Relaxed structures from a DFT study of an adlayer of MoCp on Mo/N-terminated β-Mo2N(001)

They can include metastable forms and reference structures, such as a clean host or a free molecule. Learned potentials proposed many of the starting structures, and made any amorphous part.

A slab (C20H20Mo112N54), relaxed in rev-vdW-DF2 with the first 108 atoms held:
206
Lattice="12.7318 0 0 0 12.7318 0 0 0 30" pbc="T T F"
Mo 2.132 0 6
Mo 6.376 0 6
Mo 10.62 0 6
Mo 2.132 4.244 6
Mo 6.376 4.244 6
Mo 10.62 4.244 6
Mo 2.132 8.488 6
Mo 6.376 8.488 6
Mo 10.62 8.488 6
N 0.01 0 6.094
N 4.254 0 6.094
N 8.498 0 6.094
N 0.01 4.244 6.094
N 4.254 4.244 6.094
N 8.498 4.244 6.094
N 0.01 8.488 6.094
N 4.254 8.488 6.094
N 8.498 8.488 6.094
Mo 0.01 2.122 6.189
Mo 4.254 2.122 6.189
Mo 8.498 2.122 6.189
Mo 0.01 6.366 6.189
Mo 4.254 6.366 6.189
Mo 8.498 6.366 6.189
Mo 0.01 10.61 6.189
Mo 4.254 10.61 6.189
Mo 8.498 10.61 6.189
Mo 2.132 2.122 7.997
Mo 6.376 2.122 7.997
Mo 10.62 2.122 7.997
Mo 2.132 6.366 7.997
Mo 6.376 6.366 7.997
Mo 10.62 6.366 7.997
Mo 2.132 10.61 7.997
Mo 6.376 10.61 7.997
Mo 10.62 10.61 7.997
N 2.132 0 8.091
N 6.376 0 8.091
N 10.62 0 8.091
N 2.132 4.244 8.091
N 6.376 4.244 8.091
N 10.62 4.244 8.091
N 2.132 8.488 8.091
N 6.376 8.488 8.091
N 10.62 8.488 8.091
Mo 0.01 0 8.185
Mo 4.254 0 8.185
Mo 8.498 0 8.185
Mo 0.01 4.244 8.185
Mo 4.254 4.244 8.185
Mo 8.498 4.244 8.185
Mo 0.01 8.488 8.185
Mo 4.254 8.488 8.185
Mo 8.498 8.488 8.185
Mo 0.01 2.122 9.993
Mo 4.254 2.122 9.993
Mo 8.498 2.122 9.993
Mo 0.01 6.366 9.993
Mo 4.254 6.366 9.993
Mo 8.498 6.366 9.993
Mo 0.01 10.61 9.993
Mo 4.254 10.61 9.993
Mo 8.498 10.61 9.993
N 2.132 2.122 10.088
N 6.376 2.122 10.088
N 10.62 2.122 10.088
N 2.132 6.366 10.088
N 6.376 6.366 10.088
N 10.62 6.366 10.088
N 2.132 10.61 10.088
N 6.376 10.61 10.088
N 10.62 10.61 10.088
Mo 2.132 0 10.182
Mo 6.376 0 10.182
Mo 10.62 0 10.182
Mo 2.132 4.244 10.182
Mo 6.376 4.244 10.182
Mo 10.62 4.244 10.182
Mo 2.132 8.488 10.182
Mo 6.376 8.488 10.182
Mo 10.62 8.488 10.182
Mo 0.01 0 11.99
Mo 4.254 0 11.99
Mo 8.498 0 11.99
Mo 0.01 4.244 11.99
Mo 4.254 4.244 11.99
Mo 8.498 4.244 11.99
Mo 0.01 8.488 11.99
Mo 4.254 8.488 11.99
Mo 8.498 8.488 11.99
N 0.01 2.122 12.084
N 4.254 2.122 12.084
N 8.498 2.122 12.084
N 0.01 6.366 12.084
N 4.254 6.366 12.084
N 8.498 6.366 12.084
N 0.01 10.61 12.084
N 4.254 10.61 12.084
N 8.498 10.61 12.084
Mo 2.132 2.122 12.178
Mo 6.376 2.122 12.178
Mo 10.62 2.122 12.178
Mo 2.132 6.366 12.178
Mo 6.376 6.366 12.178
Mo 10.62 6.366 12.178
Mo 2.132 10.61 12.178
Mo 6.376 10.61 12.178
Mo 10.62 10.61 12.178
Mo 10.638 8.501 13.924
N 0.002 4.243 14.031
N 8.499 4.244 14.047
Mo 10.619 4.2 14.037
N 4.255 8.487 14.04
N 0.009 12.73 14.046
N 4.255 12.726 14.043
N 8.508 12.722 14.045
Mo 10.627 0.06 14.054
N 4.248 4.241 14.055
N 0.014 8.478 14.073
Mo 2.125 8.486 14.139
Mo 6.383 8.489 14.125
N 8.517 8.482 14.067
Mo 2.112 12.721 14.145
Mo 6.397 12.704 14.132
Mo 0.028 2.119 14.211
Mo 4.185 2.121 14.232
Mo 2.104 4.269 14.154
Mo 6.398 4.263 14.154
Mo 0.045 6.36 14.244
Mo 4.301 6.359 14.23
Mo 8.434 6.376 14.239
Mo 4.328 10.608 14.227
Mo 8.427 10.576 14.233
Mo 8.544 2.126 14.265
Mo 0.019 10.602 14.256
Mo 2.167 2.125 15.96
Mo 10.56 2.12 16.021
Mo 4.247 4.25 16.043
Mo 6.349 6.383 15.985
Mo 4.28 8.454 16.031
N 10.624 8.478 15.952
Mo 6.347 10.599 15.978
Mo 4.236 12.729 16.029
Mo 8.472 0.026 16.069
Mo 6.369 2.108 16.058
Mo 8.454 4.215 16.116
N 10.627 4.236 16.136
Mo 0.046 4.306 16.087
Mo 10.677 6.336 16.067
Mo 2.061 6.374 16.09
Mo 8.455 8.416 16.108
Mo 2.105 10.626 16.091
Mo 10.669 10.61 16.069
Mo 12.712 12.623 16.085
N 10.598 0.008 16.176
Mo 0.126 8.46 16.172
N 2.124 0.057 16.275
N 2.171 4.218 16.294
N 6.316 4.315 16.303
N 2.234 8.49 16.29
N 6.36 8.493 16.346
N 6.31 12.676 16.277
Mo 8.389 2.148 17.649
Mo 12.618 10.503 17.841
Mo 12.523 6.449 17.881
H 0.175 3.306 17.99
Mo 10.468 8.563 17.98
H 3.017 10.922 18.059
C 0.084 4.284 18.537
H 7.45 7.952 18.568
C 2.019 10.85 18.566
H 8.215 10.543 18.745
H 1.423 0.29 18.783
H 2.24 4.858 18.892
H 10.606 4.358 18.952
C 8.368 8.325 19.02
C 1.244 11.98 19.035
H 9.639 12.371 18.986
C 1.189 5.007 19.124
C 11.603 4.731 19.174
H 1.964 8.678 19.152
C 8.741 9.697 19.177
H 6.932 12.623 19.207
C 9.088 0.53 19.288
C 1.561 9.68 19.271
C 7.672 0.664 19.409
C 9.677 1.785 19.61
H 10.744 2.001 19.627
C 9.315 7.536 19.743
C 7.386 2.001 19.795
H 9.293 6.452 19.814
C 8.625 2.703 19.924
H 6.396 2.417 19.957
C 9.907 9.75 19.985
C 0.297 11.485 19.973
C 11.966 5.727 20.116
C 0.647 5.903 20.078
C 0.495 10.079 20.116
H 8.741 3.731 20.253
C 10.253 8.42 20.35
H 10.412 10.654 20.307
H 12.289 12.085 20.499
H 1.214 6.613 20.678
H 11.29 6.223 20.8
H 12.662 9.425 20.77
H 11.068 8.146 21.009

A slab (C25H25Mo113N54), relaxed in rev-vdW-DF2 with the first 108 atoms held:
217
Lattice="12.7318 0 0 0 12.7318 0 0 0 30" pbc="T T F"
Mo 2.132 0 6
Mo 6.376 0 6
Mo 10.62 0 6
Mo 2.132 4.244 6
Mo 6.376 4.244 6
Mo 10.62 4.244 6
Mo 2.132 8.488 6
Mo 6.376 8.488 6
Mo 10.62 8.488 6
N 0.01 0 6.094
N 4.254 0 6.094
N 8.498 0 6.094
N 0.01 4.244 6.094
N 4.254 4.244 6.094
N 8.498 4.244 6.094
N 0.01 8.488 6.094
N 4.254 8.488 6.094
N 8.498 8.488 6.094
Mo 0.01 2.122 6.189
Mo 4.254 2.122 6.189
Mo 8.498 2.122 6.189
Mo 0.01 6.366 6.189
Mo 4.254 6.366 6.189
Mo 8.498 6.366 6.189
Mo 0.01 10.61 6.189
Mo 4.254 10.61 6.189
Mo 8.498 10.61 6.189
Mo 2.132 2.122 7.997
Mo 6.376 2.122 7.997
Mo 10.62 2.122 7.997
Mo 2.132 6.366 7.997
Mo 6.376 6.366 7.997
Mo 10.62 6.366 7.997
Mo 2.132 10.61 7.997
Mo 6.376 10.61 7.997
Mo 10.62 10.61 7.997
N 2.132 0 8.091
N 6.376 0 8.091
N 10.62 0 8.091
N 2.132 4.244 8.091
N 6.376 4.244 8.091
N 10.62 4.244 8.091
N 2.132 8.488 8.091
N 6.376 8.488 8.091
N 10.62 8.488 8.091
Mo 0.01 0 8.185
Mo 4.254 0 8.185
Mo 8.498 0 8.185
Mo 0.01 4.244 8.185
Mo 4.254 4.244 8.185
Mo 8.498 4.244 8.185
Mo 0.01 8.488 8.185
Mo 4.254 8.488 8.185
Mo 8.498 8.488 8.185
Mo 0.01 2.122 9.993
Mo 4.254 2.122 9.993
Mo 8.498 2.122 9.993
Mo 0.01 6.366 9.993
Mo 4.254 6.366 9.993
Mo 8.498 6.366 9.993
Mo 0.01 10.61 9.993
Mo 4.254 10.61 9.993
Mo 8.498 10.61 9.993
N 2.132 2.122 10.088
N 6.376 2.122 10.088
N 10.62 2.122 10.088
N 2.132 6.366 10.088
N 6.376 6.366 10.088
N 10.62 6.366 10.088
N 2.132 10.61 10.088
N 6.376 10.61 10.088
N 10.62 10.61 10.088
Mo 2.132 0 10.182
Mo 6.376 0 10.182
Mo 10.62 0 10.182
Mo 2.132 4.244 10.182
Mo 6.376 4.244 10.182
Mo 10.62 4.244 10.182
Mo 2.132 8.488 10.182
Mo 6.376 8.488 10.182
Mo 10.62 8.488 10.182
Mo 0.01 0 11.99
Mo 4.254 0 11.99
Mo 8.498 0 11.99
Mo 0.01 4.244 11.99
Mo 4.254 4.244 11.99
Mo 8.498 4.244 11.99
Mo 0.01 8.488 11.99
Mo 4.254 8.488 11.99
Mo 8.498 8.488 11.99
N 0.01 2.122 12.084
N 4.254 2.122 12.084
N 8.498 2.122 12.084
N 0.01 6.366 12.084
N 4.254 6.366 12.084
N 8.498 6.366 12.084
N 0.01 10.61 12.084
N 4.254 10.61 12.084
N 8.498 10.61 12.084
Mo 2.132 2.122 12.178
Mo 6.376 2.122 12.178
Mo 10.62 2.122 12.178
Mo 2.132 6.366 12.178
Mo 6.376 6.366 12.178
Mo 10.62 6.366 12.178
Mo 2.132 10.61 12.178
Mo 6.376 10.61 12.178
Mo 10.62 10.61 12.178
Mo 6.368 -0.001 14.015
N 12.73 0.003 14.047
N 4.252 4.247 14.048
Mo 10.621 4.18 13.952
N 0.007 8.487 14.05
N 4.257 8.483 14.049
Mo 10.62 8.554 13.974
Mo 2.148 0 14.15
N 8.486 0.007 14.053
Mo 10.593 0.004 14.14
N 0 4.245 14.063
N 8.489 4.244 14.053
Mo 2.142 4.259 14.14
Mo 6.373 4.292 14.124
N 8.506 8.5 14.055
N 4.244 12.725 14.052
Mo 8.556 2.134 14.209
Mo 12.705 2.124 14.241
Mo 0.111 6.366 14.228
Mo 4.253 6.381 14.225
Mo 8.421 6.354 14.212
Mo 2.101 8.477 14.183
Mo 6.42 8.456 14.19
Mo 0.044 10.616 14.226
Mo 4.186 10.596 14.22
Mo 4.256 2.116 14.257
Mo 8.526 10.615 14.26
Mo 2.163 2.124 16.029
Mo 10.613 2.158 15.99
N 10.652 4.257 15.995
Mo 4.276 8.503 16.029
Mo 2.124 10.602 15.977
Mo 6.383 10.637 16
Mo 10.578 10.598 16.009
Mo 0.022 12.715 16.028
Mo 4.184 0.027 16.102
Mo 6.309 2.089 16.062
Mo 4.255 4.205 16.083
Mo 0.121 4.33 16.112
Mo 8.481 4.324 16.122
Mo 2.027 6.361 16.059
Mo 6.439 6.365 16.08
Mo 10.644 6.4 16.101
Mo 0.091 8.441 16.113
N 10.679 8.538 16.05
N 6.391 12.713 16.098
Mo 8.598 12.655 16.089
N 6.403 4.24 16.242
Mo 8.528 8.392 16.157
N 10.683 0.028 16.306
N 2.178 4.259 16.315
N 2.216 8.507 16.343
N 6.337 8.473 16.331
N 2.087 12.68 16.324
Mo 4.359 2.112 17.687
Mo 8.332 10.437 17.697
Mo 10.826 4.127 18.036
H 5.569 6.221 17.987
Mo 8.805 6.225 17.985
Mo 12.239 6.407 18.015
H 0.206 9.497 18.011
H 8.572 0.777 18.213
C 6.568 6.23 18.514
H 10.629 1.099 18.565
H 0.342 2.165 18.633
C 0.074 8.56 18.613
C 8.443 12.499 18.66
H 6.205 12.372 18.755
H 6.893 4.028 18.858
H 2.191 7.848 18.93
H 6.819 8.406 18.988
C 7.168 11.956 19.043
C 10.891 2.019 19.069
C 12.202 2.565 19.142
H 2.101 3.661 19.127
C 7.157 5.053 19.107
H 10.612 8.667 19.078
C 7.105 7.378 19.19
C 1.139 7.78 19.194
H 10.544 11.845 19.222
C 11.585 8.22 19.285
C 9.471 11.683 19.27
H 1.993 0.942 19.358
C 2.916 2.997 19.41
C 2.864 1.576 19.51
C 4.248 3.41 19.679
H 4.604 4.438 19.7
C 4.166 1.109 19.832
C 10.026 2.852 19.842
C 5.034 2.243 19.934
C 7.41 10.815 19.856
H 4.439 0.071 20.005
H 8.959 2.696 19.984
C 12.158 3.721 19.971
C 8.818 10.652 20.005
C 8.05 5.492 20.122
C 8.041 6.917 20.148
H 6.084 2.217 20.215
C 0.564 6.957 20.19
C 11.896 7.21 20.247
H 0.28 4.314 20.273
H 6.646 10.178 20.295
C 10.82 3.89 20.413
H 9.314 9.875 20.581
H 8.593 4.853 20.804
H 1.107 6.239 20.801
H 8.641 7.542 20.808
H 11.191 6.742 20.927
H 10.49 4.661 21.098

A slab (C25H25Mo113N54), relaxed in rev-vdW-DF2 with the first 108 atoms held:
217
Lattice="12.7318 0 0 0 12.7318 0 0 0 30" pbc="T T F"
Mo 2.132 0 6
Mo 6.376 0 6
Mo 10.62 0 6
Mo 2.132 4.244 6
Mo 6.376 4.244 6
Mo 10.62 4.244 6
Mo 2.132 8.488 6
Mo 6.376 8.488 6
Mo 10.62 8.488 6
N 0.01 0 6.094
N 4.254 0 6.094
N 8.498 0 6.094
N 0.01 4.244 6.094
N 4.254 4.244 6.094
N 8.498 4.244 6.094
N 0.01 8.488 6.094
N 4.254 8.488 6.094
N 8.498 8.488 6.094
Mo 0.01 2.122 6.189
Mo 4.254 2.122 6.189
Mo 8.498 2.122 6.189
Mo 0.01 6.366 6.189
Mo 4.254 6.366 6.189
Mo 8.498 6.366 6.189
Mo 0.01 10.61 6.189
Mo 4.254 10.61 6.189
Mo 8.498 10.61 6.189
Mo 2.132 2.122 7.997
Mo 6.376 2.122 7.997
Mo 10.62 2.122 7.997
Mo 2.132 6.366 7.997
Mo 6.376 6.366 7.997
Mo 10.62 6.366 7.997
Mo 2.132 10.61 7.997
Mo 6.376 10.61 7.997
Mo 10.62 10.61 7.997
N 2.132 0 8.091
N 6.376 0 8.091
N 10.62 0 8.091
N 2.132 4.244 8.091
N 6.376 4.244 8.091
N 10.62 4.244 8.091
N 2.132 8.488 8.091
N 6.376 8.488 8.091
N 10.62 8.488 8.091
Mo 0.01 0 8.185
Mo 4.254 0 8.185
Mo 8.498 0 8.185
Mo 0.01 4.244 8.185
Mo 4.254 4.244 8.185
Mo 8.498 4.244 8.185
Mo 0.01 8.488 8.185
Mo 4.254 8.488 8.185
Mo 8.498 8.488 8.185
Mo 0.01 2.122 9.993
Mo 4.254 2.122 9.993
Mo 8.498 2.122 9.993
Mo 0.01 6.366 9.993
Mo 4.254 6.366 9.993
Mo 8.498 6.366 9.993
Mo 0.01 10.61 9.993
Mo 4.254 10.61 9.993
Mo 8.498 10.61 9.993
N 2.132 2.122 10.088
N 6.376 2.122 10.088
N 10.62 2.122 10.088
N 2.132 6.366 10.088
N 6.376 6.366 10.088
N 10.62 6.366 10.088
N 2.132 10.61 10.088
N 6.376 10.61 10.088
N 10.62 10.61 10.088
Mo 2.132 0 10.182
Mo 6.376 0 10.182
Mo 10.62 0 10.182
Mo 2.132 4.244 10.182
Mo 6.376 4.244 10.182
Mo 10.62 4.244 10.182
Mo 2.132 8.488 10.182
Mo 6.376 8.488 10.182
Mo 10.62 8.488 10.182
Mo 0.01 0 11.99
Mo 4.254 0 11.99
Mo 8.498 0 11.99
Mo 0.01 4.244 11.99
Mo 4.254 4.244 11.99
Mo 8.498 4.244 11.99
Mo 0.01 8.488 11.99
Mo 4.254 8.488 11.99
Mo 8.498 8.488 11.99
N 0.01 2.122 12.084
N 4.254 2.122 12.084
N 8.498 2.122 12.084
N 0.01 6.366 12.084
N 4.254 6.366 12.084
N 8.498 6.366 12.084
N 0.01 10.61 12.084
N 4.254 10.61 12.084
N 8.498 10.61 12.084
Mo 2.132 2.122 12.178
Mo 6.376 2.122 12.178
Mo 10.62 2.122 12.178
Mo 2.132 6.366 12.178
Mo 6.376 6.366 12.178
Mo 10.62 6.366 12.178
Mo 2.132 10.61 12.178
Mo 6.376 10.61 12.178
Mo 10.62 10.61 12.178
Mo 10.617 0.075 13.938
N 0.012 4.242 14.042
Mo 6.371 4.271 13.957
Mo 10.619 8.406 14.044
N 4.25 8.493 14.038
N 0.005 0.001 14.061
Mo 2.143 0.006 14.143
N 8.492 0.006 14.059
N 4.25 4.248 14.073
N 8.492 4.244 14.058
Mo 10.611 4.251 14.094
N 0.004 8.483 14.053
Mo 6.396 8.539 14.136
N 8.491 8.483 14.059
Mo 6.372 12.647 14.096
N 4.258 12.724 14.052
Mo 4.229 2.129 14.249
Mo 8.581 2.126 14.228
Mo 12.7 2.118 14.234
Mo 2.146 4.228 14.163
Mo 4.238 6.369 14.246
Mo 12.722 6.356 14.247
Mo 2.11 8.496 14.161
Mo 0.111 10.607 14.225
Mo 4.265 10.594 14.235
Mo 8.412 10.613 14.232
Mo 8.537 6.346 14.253
Mo 10.614 2.079 16.017
N 6.398 4.194 15.98
Mo 12.728 4.243 16.021
Mo 6.342 6.32 16.039
Mo 10.596 6.337 15.968
Mo 2.116 6.372 15.968
Mo 4.284 8.453 16.021
Mo 2.035 10.603 16.035
N 10.658 12.701 15.973
Mo 4.309 0.097 16.091
Mo 2.186 2.103 16.08
Mo 6.325 2.117 16.1
Mo 4.128 4.232 16.127
Mo 8.602 4.232 16.088
N 10.639 8.363 16.145
Mo 0.049 8.559 16.112
Mo 8.517 8.574 16.097
Mo 6.439 10.59 16.07
Mo 10.621 10.597 16.063
Mo 0.127 12.636 16.113
Mo 8.459 12.684 16.138
N 6.379 8.43 16.311
N 2.197 8.459 16.313
N 2.207 12.698 16.273
N 6.396 12.693 16.251
N 10.658 4.216 16.363
N 2.057 4.278 16.358
Mo 4.507 2.222 17.86
Mo 8.822 10.767 17.94
Mo 10.766 0.22 18.005
H 1.365 1.712 18.016
Mo 6.497 4.452 17.955
H 5.608 10.566 18.031
Mo 12.232 10.615 17.982
H 0.347 7.581 18.112
C 2.363 1.815 18.517
C 6.619 10.589 18.523
H 9.859 3.103 18.58
H 12.515 2.714 18.681
C 0.178 8.526 18.678
H 2.958 12.369 18.654
H 7.073 8.409 18.801
C 3.14 0.669 18.948
H 2.258 9.376 18.898
H 6.805 0.044 19.027
H 8.376 6.67 18.951
C 11.769 2.071 19.14
C 10.366 2.287 19.087
C 7.281 9.431 19.075
H 2.369 3.955 19.235
H 5.689 7.145 19.198
H 10.746 8.313 19.236
C 1.207 9.411 19.172
C 7.144 11.754 19.195
C 2.791 2.954 19.293
C 7.627 5.996 19.362
C 11.691 8.834 19.366
C 6.228 6.243 19.47
C 9.736 1.261 19.846
C 12.016 0.911 19.928
C 4.048 1.123 19.944
C 7.883 4.687 19.859
H 8.665 1.174 19.997
H 8.859 4.223 19.953
C 5.621 5.086 20.027
C 8.197 9.88 20.058
C 0.604 10.268 20.128
C 8.104 11.298 20.145
H 0.264 0.509 20.169
C 3.824 2.509 20.162
H 4.561 4.997 20.233
C 6.646 4.12 20.276
C 11.961 9.921 20.252
C 10.761 0.421 20.378
H 4.782 0.507 20.462
H 8.86 9.247 20.646
H 6.523 3.136 20.719
H 1.108 11.071 20.664
H 4.338 3.106 20.906
H 11.246 10.375 20.929
H 8.642 11.913 20.855
H 10.622 12.306 21.039

A slab (C25H25Mo113N54), relaxed in rev-vdW-DF2 with the first 108 atoms held:
217
Lattice="12.7318 0 0 0 12.7318 0 0 0 30" pbc="T T F"
Mo 2.132 0 6
Mo 6.376 0 6
Mo 10.62 0 6
Mo 2.132 4.244 6
Mo 6.376 4.244 6
Mo 10.62 4.244 6
Mo 2.132 8.488 6
Mo 6.376 8.488 6
Mo 10.62 8.488 6
N 0.01 0 6.094
N 4.254 0 6.094
N 8.498 0 6.094
N 0.01 4.244 6.094
N 4.254 4.244 6.094
N 8.498 4.244 6.094
N 0.01 8.488 6.094
N 4.254 8.488 6.094
N 8.498 8.488 6.094
Mo 0.01 2.122 6.189
Mo 4.254 2.122 6.189
Mo 8.498 2.122 6.189
Mo 0.01 6.366 6.189
Mo 4.254 6.366 6.189
Mo 8.498 6.366 6.189
Mo 0.01 10.61 6.189
Mo 4.254 10.61 6.189
Mo 8.498 10.61 6.189
Mo 2.132 2.122 7.997
Mo 6.376 2.122 7.997
Mo 10.62 2.122 7.997
Mo 2.132 6.366 7.997
Mo 6.376 6.366 7.997
Mo 10.62 6.366 7.997
Mo 2.132 10.61 7.997
Mo 6.376 10.61 7.997
Mo 10.62 10.61 7.997
N 2.132 0 8.091
N 6.376 0 8.091
N 10.62 0 8.091
N 2.132 4.244 8.091
N 6.376 4.244 8.091
N 10.62 4.244 8.091
N 2.132 8.488 8.091
N 6.376 8.488 8.091
N 10.62 8.488 8.091
Mo 0.01 0 8.185
Mo 4.254 0 8.185
Mo 8.498 0 8.185
Mo 0.01 4.244 8.185
Mo 4.254 4.244 8.185
Mo 8.498 4.244 8.185
Mo 0.01 8.488 8.185
Mo 4.254 8.488 8.185
Mo 8.498 8.488 8.185
Mo 0.01 2.122 9.993
Mo 4.254 2.122 9.993
Mo 8.498 2.122 9.993
Mo 0.01 6.366 9.993
Mo 4.254 6.366 9.993
Mo 8.498 6.366 9.993
Mo 0.01 10.61 9.993
Mo 4.254 10.61 9.993
Mo 8.498 10.61 9.993
N 2.132 2.122 10.088
N 6.376 2.122 10.088
N 10.62 2.122 10.088
N 2.132 6.366 10.088
N 6.376 6.366 10.088
N 10.62 6.366 10.088
N 2.132 10.61 10.088
N 6.376 10.61 10.088
N 10.62 10.61 10.088
Mo 2.132 0 10.182
Mo 6.376 0 10.182
Mo 10.62 0 10.182
Mo 2.132 4.244 10.182
Mo 6.376 4.244 10.182
Mo 10.62 4.244 10.182
Mo 2.132 8.488 10.182
Mo 6.376 8.488 10.182
Mo 10.62 8.488 10.182
Mo 0.01 0 11.99
Mo 4.254 0 11.99
Mo 8.498 0 11.99
Mo 0.01 4.244 11.99
Mo 4.254 4.244 11.99
Mo 8.498 4.244 11.99
Mo 0.01 8.488 11.99
Mo 4.254 8.488 11.99
Mo 8.498 8.488 11.99
N 0.01 2.122 12.084
N 4.254 2.122 12.084
N 8.498 2.122 12.084
N 0.01 6.366 12.084
N 4.254 6.366 12.084
N 8.498 6.366 12.084
N 0.01 10.61 12.084
N 4.254 10.61 12.084
N 8.498 10.61 12.084
Mo 2.132 2.122 12.178
Mo 6.376 2.122 12.178
Mo 10.62 2.122 12.178
Mo 2.132 6.366 12.178
Mo 6.376 6.366 12.178
Mo 10.62 6.366 12.178
Mo 2.132 10.61 12.178
Mo 6.376 10.61 12.178
Mo 10.62 10.61 12.178
N 4.248 4.249 14.044
Mo 10.621 4.18 13.959
N 0.004 8.489 14.049
N 8.503 8.499 14.049
Mo 10.62 8.558 13.975
Mo 6.368 12.721 13.997
N 0.004 0.004 14.052
N 8.49 0.004 14.055
N 0.001 4.244 14.065
N 8.489 4.244 14.057
Mo 6.372 4.305 14.133
N 4.253 8.487 14.051
N 4.243 12.729 14.053
Mo 10.594 12.729 14.146
Mo 2.148 0.007 14.17
Mo 8.563 2.132 14.202
Mo 12.697 2.125 14.242
Mo 2.134 4.244 14.155
Mo 0.114 6.368 14.225
Mo 4.256 6.387 14.22
Mo 8.418 6.352 14.209
Mo 6.418 8.447 14.186
Mo 2.099 8.481 14.179
Mo 0.044 10.621 14.23
Mo 4.184 10.6 14.216
Mo 4.266 2.12 14.266
Mo 8.532 10.612 14.257
Mo 0.016 0 16.035
Mo 6.384 2.079 16.035
Mo 10.619 2.157 15.999
N 10.651 4.254 16.006
Mo 2.031 6.368 16.045
Mo 4.281 8.518 16.031
Mo 2.124 10.606 15.979
Mo 6.377 10.639 15.98
Mo 10.573 10.597 16.015
Mo 4.191 0.033 16.091
Mo 2.159 2.142 16.069
Mo 4.274 4.229 16.071
Mo 0.122 4.338 16.114
Mo 8.472 4.329 16.125
Mo 6.434 6.358 16.088
Mo 10.641 6.398 16.1
Mo 0.097 8.438 16.112
Mo 8.532 8.381 16.148
N 10.684 8.538 16.051
Mo 8.592 12.641 16.094
N 6.402 12.702 16.089
N 10.68 0.03 16.326
N 6.41 4.237 16.269
N 2.196 4.276 16.307
N 2.22 8.508 16.339
N 6.342 8.472 16.325
N 2.099 12.687 16.336
Mo 4.525 2.141 17.666
Mo 8.318 10.393 17.708
H 5.564 6.145 18.016
Mo 8.797 6.268 17.99
Mo 12.191 6.39 18.029
H 0.33 9.446 18.009
Mo 10.788 4.113 18.051
H 8.334 0.741 18.162
H 1.485 2.387 18.17
C 6.555 6.233 18.544
C 2.48 2.296 18.65
C 0.128 8.522 18.613
C 8.31 12.457 18.622
H 12.642 1.722 18.737
H 10.052 1.236 18.777
H 6.085 12.193 18.793
H 6.71 8.44 18.873
H 2.699 0.084 19.047
H 6.979 4.074 19.015
H 2.985 4.471 18.958
H 2.189 7.684 18.993
H 10.668 8.772 19.018
C 7.081 11.838 19.046
C 3.24 3.426 19.121
C 7.05 7.443 19.133
H 10.465 11.961 19.145
C 3.08 1.094 19.173
C 10.519 2.092 19.228
C 11.908 2.363 19.209
C 7.199 5.123 19.205
C 1.127 7.681 19.227
C 9.407 11.728 19.226
C 11.607 8.273 19.259
C 4.223 1.491 19.929
C 4.319 2.911 19.901
C 12.142 3.558 19.948
C 7.424 10.737 19.881
C 9.876 3.111 19.978
C 8.842 10.673 19.997
H 0.382 3.998 20.146
C 8.018 7.089 20.105
H 8.812 3.149 20.188
C 8.086 5.669 20.176
C 0.474 6.91 20.222
C 11.828 7.263 20.242
H 4.914 0.822 20.437
H 5.089 3.506 20.388
C 10.884 4.011 20.434
H 6.717 10.06 20.357
H 9.406 9.946 20.576
H 8.599 7.781 20.71
H 8.683 5.117 20.891
H 0.947 6.16 20.853
H 11.075 6.866 20.916
H 10.736 4.871 21.075
